Computed properties of AgCd2CCl (Imma)

This crystal was derived from AgCd2CCl (P4mm; itself a randomly generated crystal) by rearranging the Ag and Cd atoms into a pattern of space group Ima2.

Structure relaxed by r2SCAN in our DFT code. Also run on that structure: the hybrid HSE06@PBE (GPAW). Relaxed separately: PBE (our DFT code).

Computing times, on virtual CPUs of a shared Intel Xeon (Granite Rapids) server
Method | k-points | One run
r2SCAN (our DFT code) | 6×5×5 | 2.9 min on 2 CPUs
r2SCAN (VASP) | 6×5×5 | not given
PBE (our DFT code) | 6×5×5 | 4 min on 1 CPU
r2SCAN+D3(BJ)-ATM (our DFT code) | 6×5×5 | 3.2 min on 1 CPU
HSE06@PBE (GPAW) | 3×3×3 | not given
One run is the wall time to compute the 10-atom cell from scratch, at fixed geometry with those k-points, plus any analysis of its bands, orbitals and charges, which differs between methods.

The HSE06@PBE k-mesh misses a band edge, which was reached by a step of 0.19 eV along the r2SCAN bands. The formation energy's elemental references include diamond-cubic C. In r2SCAN, the valence edge lies off the points of symmetry and was only roughly located, which at times puts the hole mass 10% or more off.

The crystal is orthorhombic (Imma). Its primitive cell in POSCAR format:
AgCd2CCl
1.0
-4.5465 -0.0144 -4.4883
0.0131 4.5452 -4.4896
-0.0157 -4.5452 -4.4896
C Cl Cd Ag
2 2 4 2
Direct
0.5126 0.6445 0.1321
0.4876 0.1445 0.657
0.0001 0.3945 0.3945
0.0001 0.8945 0.8945
0.5001 0.8945 0.3945
0.5001 0.3945 0.8945
0.5001 0.8945 0.8945
0.0001 0.3945 0.8945
0.5001 0.3945 0.3945
0.0001 0.8945 0.3945

Cd has 2 C at 2.22 to 2.25 and 4 Cl at 3.19 to 3.22 Å; Ag has 2 C at 2.33 and 4 Cl at 3.19 Å.

Property | r2SCAN | HSE06@PBE | PBE
Band gap (eV) | 1.39 | 2.05 | 1.02
Formation energy (eV/atom) | 0.164 | n/a | 0.269
Volume per atom (Å³) | 18.55 | n/a | 18.98
Bulk modulus (GPa) | n/a | n/a | 69
Harmonic-mean electron mass (m_e) | 0.246 | n/a | 0.238
Harmonic-mean hole mass (m_e) | 1.12 | n/a | 1.16

In r2SCAN the gap is indirect.

At 0 K, PBE finds a vibration that is very soft or unstable. In r2SCAN it is unstable against its elements.